Relaxed structures from a DFT study of Ti on Ru's site at the coherent twin boundary on (10-12) in Ru (P63/mmc)

They can include metastable forms and reference structures, such as a clean host or a free molecule. Learned potentials proposed many of the starting structures, and made any amorphous part.

A guest at one site (Ru263Ti), relaxed in r2SCAN:
264
Lattice="8.1128 -6.3332 0 8.1128 6.3332 0 0 0 34.8499" pbc="T T T"
Ru 2.7 -0.394 0.464
Ru 5.409 -0.395 0.462
Ru 8.113 -0.409 0.46
Ru 10.817 -0.395 0.462
Ru 13.526 -0.394 0.464
Ru 8.113 5.924 0.451
Ru 5.391 -4.154 0.987
Ru 10.835 -4.154 0.987
Ti 8.113 -4.144 0.983
Ru 5.406 2.189 0.978
Ru 8.113 2.183 0.978
Ru 10.82 2.189 0.978
Ru 4.055 -2.137 2.022
Ru 6.752 -2.125 2.03
Ru 9.474 -2.125 2.03
Ru 12.17 -2.137 2.022
Ru 6.763 4.191 2.017
Ru 9.462 4.191 2.017
Ru 1.368 0.446 2.566
Ru 14.857 0.446 2.566
Ru 4.055 0.455 2.561
Ru 6.768 0.465 2.561
Ru 9.457 0.465 2.561
Ru 12.171 0.455 2.561
Ru 5.416 -3.861 3.612
Ru 8.113 -3.851 3.636
Ru 10.81 -3.861 3.612
Ru 5.406 2.473 3.617
Ru 8.113 2.471 3.615
Ru 10.819 2.473 3.617
Ru 2.701 -1.273 4.117
Ru 5.407 -1.271 4.124
Ru 8.113 -1.281 4.098
Ru 10.819 -1.271 4.124
Ru 13.525 -1.273 4.117
Ru 8.113 5.065 4.111
Ru 1.352 0.721 5.195
Ru 4.054 0.721 5.193
Ru 6.76 0.719 5.19
Ru 9.466 0.719 5.19
Ru 12.172 0.721 5.193
Ru 14.874 0.721 5.195
Ru 4.055 -3.031 5.719
Ru 6.755 -3.026 5.733
Ru 9.47 -3.026 5.733
Ru 12.17 -3.031 5.719
Ru 6.76 3.299 5.723
Ru 9.465 3.299 5.723
Ru 2.704 -1.039 6.696
Ru 5.408 -1.034 6.689
Ru 8.113 -1.033 6.691
Ru 10.817 -1.034 6.689
Ru 13.522 -1.039 6.696
Ru 8.113 5.297 6.691
Ru 8.113 -4.634 7.336
Ru 2.704 1.693 7.336
Ru 5.408 1.699 7.334
Ru 8.113 1.684 7.323
Ru 10.817 1.699 7.334
Ru 13.522 1.693 7.336
Ru 4.056 -2.746 8.644
Ru 6.76 -2.746 8.646
Ru 9.466 -2.746 8.646
Ru 12.169 -2.746 8.644
Ru 1.349 -0.157 8.641
Ru 4.06 -0.157 8.642
Ru 6.755 -0.157 8.642
Ru 9.471 -0.157 8.642
Ru 12.166 -0.157 8.642
Ru 14.876 -0.157 8.641
Ru 6.761 3.587 8.646
Ru 9.465 3.587 8.646
Ru 8.113 -4.637 9.953
Ru 2.704 1.693 9.954
Ru 5.409 1.696 9.951
Ru 8.113 1.69 9.954
Ru 10.817 1.696 9.951
Ru 13.522 1.693 9.954
Ru 2.704 -1.034 10.59
Ru 5.408 -1.034 10.594
Ru 8.113 -1.031 10.59
Ru 10.818 -1.034 10.594
Ru 13.521 -1.034 10.59
Ru 8.113 5.3 10.593
Ru 4.056 -3.032 11.561
Ru 6.761 -3.031 11.561
Ru 9.465 -3.031 11.561
Ru 12.169 -3.032 11.561
Ru 6.761 3.302 11.56
Ru 9.465 3.302 11.56
Ru 1.352 0.72 12.093
Ru 4.056 0.72 12.092
Ru 6.761 0.72 12.093
Ru 9.465 0.72 12.093
Ru 12.169 0.72 12.092
Ru 14.873 0.72 12.093
Ru 2.704 -1.27 13.17
Ru 5.409 -1.27 13.171
Ru 8.113 -1.27 13.171
Ru 10.817 -1.27 13.171
Ru 13.521 -1.27 13.17
Ru 8.113 5.063 13.171
Ru 5.408 -3.859 13.666
Ru 8.113 -3.859 13.665
Ru 10.817 -3.859 13.666
Ru 5.409 2.474 13.665
Ru 8.113 2.475 13.665
Ru 10.817 2.474 13.665
Ru 1.352 0.455 14.722
Ru 4.056 0.455 14.722
Ru 6.761 0.456 14.722
Ru 9.465 0.456 14.722
Ru 12.169 0.455 14.722
Ru 14.873 0.455 14.722
Ru 4.056 -2.138 15.263
Ru 6.761 -2.138 15.263
Ru 9.465 -2.138 15.263
Ru 12.169 -2.138 15.263
Ru 6.761 4.196 15.263
Ru 9.465 4.196 15.263
Ru 5.408 -4.146 16.3
Ru 8.113 -4.146 16.3
Ru 10.817 -4.146 16.3
Ru 5.409 2.187 16.3
Ru 8.113 2.187 16.3
Ru 10.817 2.187 16.3
Ru 2.704 -0.397 16.819
Ru 5.409 -0.397 16.819
Ru 8.113 -0.397 16.819
Ru 10.817 -0.397 16.819
Ru 13.521 -0.397 16.819
Ru 8.113 5.937 16.818
Ru 4.056 -2.417 17.885
Ru 6.761 -2.417 17.885
Ru 9.465 -2.417 17.885
Ru 12.169 -2.417 17.885
Ru 6.761 3.916 17.885
Ru 9.465 3.916 17.885
Ru 6.761 -5.001 18.404
Ru 9.465 -5.001 18.404
Ru 4.056 1.332 18.404
Ru 6.761 1.332 18.404
Ru 9.465 1.332 18.404
Ru 12.169 1.332 18.404
Ru 2.704 -0.676 19.441
Ru 5.409 -0.677 19.441
Ru 8.113 -0.676 19.441
Ru 10.817 -0.677 19.441
Ru 13.521 -0.676 19.441
Ru 8.113 5.657 19.441
Ru 5.408 -3.27 19.982
Ru 8.113 -3.27 19.982
Ru 10.817 -3.27 19.982
Ru 5.409 3.064 19.982
Ru 8.113 3.064 19.982
Ru 10.817 3.064 19.982
Ru 1.352 1.045 21.039
Ru 4.057 1.045 21.039
Ru 6.76 1.045 21.039
Ru 9.465 1.045 21.039
Ru 12.169 1.045 21.039
Ru 14.874 1.045 21.039
Ru 4.056 -1.544 21.534
Ru 6.761 -1.544 21.534
Ru 9.465 -1.544 21.534
Ru 12.169 -1.544 21.534
Ru 6.761 4.789 21.534
Ru 9.465 4.789 21.534
Ru 5.409 -3.534 22.612
Ru 8.113 -3.534 22.612
Ru 10.817 -3.534 22.612
Ru 5.408 2.799 22.612
Ru 8.113 2.799 22.612
Ru 10.817 2.799 22.612
Ru 8.113 -6.116 23.144
Ru 2.704 0.218 23.143
Ru 5.408 0.217 23.144
Ru 8.113 0.217 23.142
Ru 10.817 0.217 23.144
Ru 13.521 0.218 23.143
Ru 4.056 -1.78 24.112
Ru 6.76 -1.78 24.112
Ru 9.465 -1.78 24.112
Ru 12.169 -1.78 24.112
Ru 6.76 4.553 24.112
Ru 9.465 4.553 24.112
Ru 6.76 -4.51 24.753
Ru 9.465 -4.51 24.753
Ru 4.056 1.824 24.753
Ru 6.761 1.824 24.751
Ru 9.465 1.824 24.751
Ru 12.169 1.824 24.753
Ru 5.409 -2.658 26.062
Ru 8.113 -2.657 26.061
Ru 10.817 -2.658 26.062
Ru 2.704 -0.068 26.064
Ru 5.409 -0.07 26.059
Ru 8.113 -0.065 26.066
Ru 10.816 -0.07 26.059
Ru 13.522 -0.068 26.064
Ru 5.409 3.676 26.062
Ru 8.113 3.675 26.062
Ru 10.816 3.676 26.062
Ru 8.113 6.265 26.06
Ru 6.761 -4.511 27.371
Ru 9.465 -4.511 27.371
Ru 4.058 1.823 27.371
Ru 6.761 1.822 27.369
Ru 9.464 1.822 27.369
Ru 12.168 1.823 27.371
Ru 4.055 -1.783 28.011
Ru 6.761 -1.783 28.013
Ru 9.465 -1.783 28.013
Ru 12.17 -1.783 28.011
Ru 6.762 4.551 28.012
Ru 9.464 4.551 28.012
Ru 8.113 -6.115 28.985
Ru 2.707 0.216 28.978
Ru 5.409 0.214 28.982
Ru 8.113 0.216 28.978
Ru 10.817 0.214 28.982
Ru 13.519 0.216 28.978
Ru 5.409 -3.533 29.51
Ru 8.113 -3.536 29.515
Ru 10.816 -3.533 29.51
Ru 5.409 2.795 29.514
Ru 8.113 2.804 29.519
Ru 10.816 2.795 29.514
Ru 4.056 -1.547 30.587
Ru 6.761 -1.546 30.591
Ru 9.465 -1.546 30.591
Ru 12.169 -1.547 30.587
Ru 6.761 4.788 30.592
Ru 9.465 4.788 30.592
Ru 1.349 1.041 31.076
Ru 4.059 1.039 31.088
Ru 6.759 1.044 31.083
Ru 9.467 1.044 31.083
Ru 12.167 1.039 31.088
Ru 14.877 1.041 31.076
Ru 5.407 -3.273 32.141
Ru 10.819 -3.273 32.141
Ru 5.408 3.065 32.15
Ru 8.113 3.062 32.142
Ru 10.817 3.065 32.15
Ru 8.113 -3.273 32.154
Ru 2.707 -0.687 32.68
Ru 5.407 -0.678 32.684
Ru 8.113 -0.681 32.687
Ru 10.819 -0.678 32.684
Ru 13.519 -0.687 32.68
Ru 8.113 5.669 32.697
Ru 6.754 -5.012 33.708
Ru 9.472 -5.012 33.708
Ru 4.055 1.33 33.72
Ru 6.762 1.327 33.722
Ru 9.463 1.327 33.722
Ru 12.171 1.33 33.72
Ru 4.058 -2.419 34.245
Ru 6.759 -2.405 34.231
Ru 9.466 -2.405 34.231
Ru 12.167 -2.419 34.245
Ru 6.76 3.909 34.236
Ru 9.466 3.909 34.236

A guest at one site (Ru263Ti), relaxed in r2SCAN:
264
Lattice="8.1128 -6.3332 0 8.1128 6.3332 0 0 0 34.8499" pbc="T T T"
Ru 2.707 -0.399 0.463
Ru 5.388 -0.392 0.454
Ti 8.113 -0.396 0.462
Ru 10.837 -0.392 0.454
Ru 13.518 -0.399 0.463
Ru 8.113 5.938 0.463
Ru 5.408 -4.148 0.979
Ru 8.113 -4.138 0.981
Ru 10.818 -4.148 0.979
Ru 5.414 2.181 0.978
Ru 8.113 2.204 0.989
Ru 10.812 2.181 0.978
Ru 6.758 -2.154 2.032
Ru 9.467 -2.154 2.032
Ru 4.057 -2.138 2.016
Ru 12.168 -2.138 2.016
Ru 6.757 4.201 2.027
Ru 9.469 4.201 2.027
Ru 1.349 0.459 2.56
Ru 4.057 0.456 2.562
Ru 6.752 0.467 2.572
Ru 9.473 0.467 2.572
Ru 12.169 0.456 2.562
Ru 14.876 0.459 2.56
Ru 5.408 -3.858 3.62
Ru 8.113 -3.855 3.618
Ru 10.818 -3.858 3.62
Ru 5.404 2.484 3.622
Ru 8.113 2.46 3.605
Ru 10.822 2.484 3.622
Ru 2.704 -1.27 4.108
Ru 5.408 -1.266 4.115
Ru 8.113 -1.266 4.101
Ru 10.818 -1.266 4.115
Ru 13.521 -1.27 4.108
Ru 8.113 5.063 4.113
Ru 1.354 0.718 5.196
Ru 4.055 0.724 5.191
Ru 6.762 0.72 5.202
Ru 9.464 0.72 5.202
Ru 12.17 0.724 5.191
Ru 14.871 0.718 5.196
Ru 4.057 -3.03 5.729
Ru 6.762 -3.031 5.725
Ru 9.464 -3.031 5.725
Ru 12.169 -3.03 5.729
Ru 6.759 3.3 5.72
Ru 9.467 3.3 5.72
Ru 2.704 -1.032 6.691
Ru 5.407 -1.038 6.694
Ru 8.113 -1.03 6.688
Ru 10.818 -1.038 6.694
Ru 13.521 -1.032 6.691
Ru 8.113 5.291 6.687
Ru 8.113 -4.633 7.335
Ru 2.703 1.696 7.333
Ru 5.406 1.699 7.336
Ru 8.113 1.695 7.329
Ru 10.82 1.699 7.336
Ru 13.522 1.696 7.333
Ru 4.058 -2.746 8.647
Ru 6.76 -2.747 8.644
Ru 9.466 -2.747 8.644
Ru 12.168 -2.746 8.647
Ru 1.349 -0.156 8.641
Ru 4.058 -0.157 8.642
Ru 6.76 -0.157 8.642
Ru 9.466 -0.157 8.642
Ru 12.168 -0.157 8.642
Ru 14.877 -0.156 8.641
Ru 6.76 3.588 8.647
Ru 9.466 3.588 8.647
Ru 8.113 -4.639 9.95
Ru 8.113 1.694 9.95
Ru 2.704 1.692 9.954
Ru 5.409 1.694 9.951
Ru 10.817 1.694 9.951
Ru 13.521 1.692 9.954
Ru 2.704 -1.034 10.591
Ru 5.409 -1.034 10.592
Ru 8.113 -1.035 10.591
Ru 10.817 -1.034 10.592
Ru 13.522 -1.034 10.591
Ru 8.113 5.298 10.592
Ru 4.056 -3.032 11.561
Ru 6.76 -3.033 11.561
Ru 9.465 -3.033 11.561
Ru 12.169 -3.032 11.561
Ru 6.761 3.3 11.56
Ru 9.465 3.3 11.56
Ru 1.352 0.72 12.092
Ru 4.056 0.719 12.092
Ru 6.761 0.719 12.092
Ru 9.465 0.719 12.092
Ru 12.169 0.719 12.092
Ru 14.874 0.72 12.092
Ru 2.704 -1.271 13.17
Ru 5.409 -1.271 13.17
Ru 8.113 -1.271 13.171
Ru 10.817 -1.271 13.17
Ru 13.521 -1.271 13.17
Ru 8.113 5.063 13.17
Ru 5.409 -3.86 13.665
Ru 8.113 -3.86 13.665
Ru 10.817 -3.86 13.665
Ru 5.408 2.473 13.664
Ru 8.113 2.473 13.665
Ru 10.817 2.473 13.664
Ru 1.352 0.454 14.722
Ru 4.056 0.455 14.722
Ru 6.761 0.455 14.722
Ru 9.465 0.455 14.722
Ru 12.169 0.455 14.722
Ru 14.873 0.454 14.722
Ru 4.056 -2.139 15.263
Ru 6.761 -2.139 15.263
Ru 9.465 -2.139 15.263
Ru 12.169 -2.139 15.263
Ru 6.761 4.195 15.263
Ru 9.465 4.195 15.263
Ru 5.409 -4.147 16.3
Ru 8.113 -4.147 16.3
Ru 10.817 -4.147 16.3
Ru 5.409 2.186 16.3
Ru 8.113 2.187 16.299
Ru 10.817 2.186 16.3
Ru 2.704 -0.398 16.819
Ru 5.409 -0.398 16.819
Ru 8.113 -0.398 16.819
Ru 10.817 -0.398 16.819
Ru 13.521 -0.398 16.819
Ru 8.113 5.935 16.819
Ru 4.057 -2.418 17.885
Ru 6.761 -2.418 17.885
Ru 9.465 -2.418 17.885
Ru 12.169 -2.418 17.885
Ru 6.761 3.915 17.885
Ru 9.465 3.915 17.885
Ru 6.761 -5.002 18.405
Ru 9.465 -5.002 18.405
Ru 4.056 1.331 18.404
Ru 6.761 1.331 18.404
Ru 9.465 1.331 18.404
Ru 12.169 1.331 18.404
Ru 2.704 -0.677 19.441
Ru 5.409 -0.677 19.441
Ru 8.113 -0.677 19.441
Ru 10.817 -0.677 19.441
Ru 13.521 -0.677 19.441
Ru 8.113 5.656 19.441
Ru 5.409 -3.27 19.982
Ru 8.113 -3.27 19.982
Ru 10.817 -3.27 19.982
Ru 5.408 3.063 19.982
Ru 8.113 3.063 19.982
Ru 10.817 3.063 19.982
Ru 1.352 1.044 21.04
Ru 4.056 1.044 21.039
Ru 6.761 1.044 21.039
Ru 9.465 1.044 21.039
Ru 12.169 1.044 21.039
Ru 14.874 1.044 21.04
Ru 4.056 -1.545 21.534
Ru 6.761 -1.545 21.534
Ru 9.465 -1.545 21.534
Ru 12.169 -1.545 21.534
Ru 6.761 4.788 21.534
Ru 9.465 4.788 21.534
Ru 5.409 -3.535 22.612
Ru 8.113 -3.535 22.612
Ru 10.817 -3.535 22.612
Ru 5.408 2.798 22.612
Ru 8.113 2.798 22.612
Ru 10.817 2.798 22.612
Ru 8.113 -6.117 23.145
Ru 2.705 0.216 23.143
Ru 5.409 0.217 23.144
Ru 8.113 0.217 23.143
Ru 10.817 0.217 23.144
Ru 13.521 0.216 23.143
Ru 4.057 -1.781 24.112
Ru 6.761 -1.781 24.112
Ru 9.465 -1.781 24.112
Ru 12.169 -1.781 24.112
Ru 6.761 4.552 24.112
Ru 9.465 4.552 24.112
Ru 6.759 -4.51 24.752
Ru 9.466 -4.51 24.752
Ru 4.056 1.824 24.752
Ru 6.76 1.823 24.753
Ru 9.465 1.823 24.753
Ru 12.17 1.824 24.752
Ru 5.409 -2.657 26.063
Ru 8.113 -2.659 26.062
Ru 10.817 -2.657 26.063
Ru 2.704 -0.068 26.065
Ru 5.409 -0.068 26.06
Ru 8.113 -0.07 26.061
Ru 10.817 -0.068 26.06
Ru 13.522 -0.068 26.065
Ru 5.409 3.676 26.062
Ru 8.113 3.675 26.062
Ru 10.817 3.676 26.062
Ru 8.113 6.263 26.055
Ru 6.76 -4.514 27.37
Ru 9.465 -4.514 27.37
Ru 4.056 1.824 27.372
Ru 6.761 1.822 27.37
Ru 9.465 1.822 27.37
Ru 12.169 1.824 27.372
Ru 4.056 -1.783 28.014
Ru 6.761 -1.78 28.01
Ru 9.464 -1.78 28.01
Ru 12.17 -1.783 28.014
Ru 6.762 4.554 28.011
Ru 9.463 4.554 28.011
Ru 8.113 -6.11 28.991
Ru 2.703 0.216 28.979
Ru 5.408 0.218 28.978
Ru 8.113 0.217 28.98
Ru 10.818 0.218 28.978
Ru 13.522 0.216 28.979
Ru 5.409 -3.534 29.516
Ru 8.113 -3.535 29.513
Ru 10.817 -3.534 29.516
Ru 5.408 2.8 29.51
Ru 8.113 2.798 29.515
Ru 10.817 2.8 29.51
Ru 6.754 -1.552 30.586
Ru 9.472 -1.552 30.586
Ru 4.055 -1.548 30.595
Ru 12.17 -1.548 30.595
Ru 6.76 4.789 30.589
Ru 9.465 4.789 30.589
Ru 1.352 1.046 31.088
Ru 4.058 1.04 31.085
Ru 6.76 1.042 31.082
Ru 9.465 1.042 31.082
Ru 12.168 1.04 31.085
Ru 14.874 1.046 31.088
Ru 5.406 -3.271 32.133
Ru 10.82 -3.271 32.133
Ru 5.411 3.064 32.142
Ru 8.113 3.06 32.147
Ru 10.814 3.064 32.142
Ru 8.113 -3.257 32.158
Ru 2.705 -0.678 32.684
Ru 5.415 -0.678 32.692
Ru 8.113 -0.683 32.665
Ru 10.811 -0.678 32.692
Ru 13.521 -0.678 32.684
Ru 8.113 5.655 32.686
Ru 6.768 -5.013 33.722
Ru 9.458 -5.013 33.722
Ru 4.057 1.329 33.723
Ru 6.745 1.337 33.716
Ru 9.481 1.337 33.716
Ru 12.169 1.329 33.723
Ru 4.055 -2.42 34.239
Ru 6.755 -2.431 34.232
Ru 9.471 -2.431 34.232
Ru 12.17 -2.42 34.239
Ru 6.763 3.917 34.245
Ru 9.463 3.917 34.245
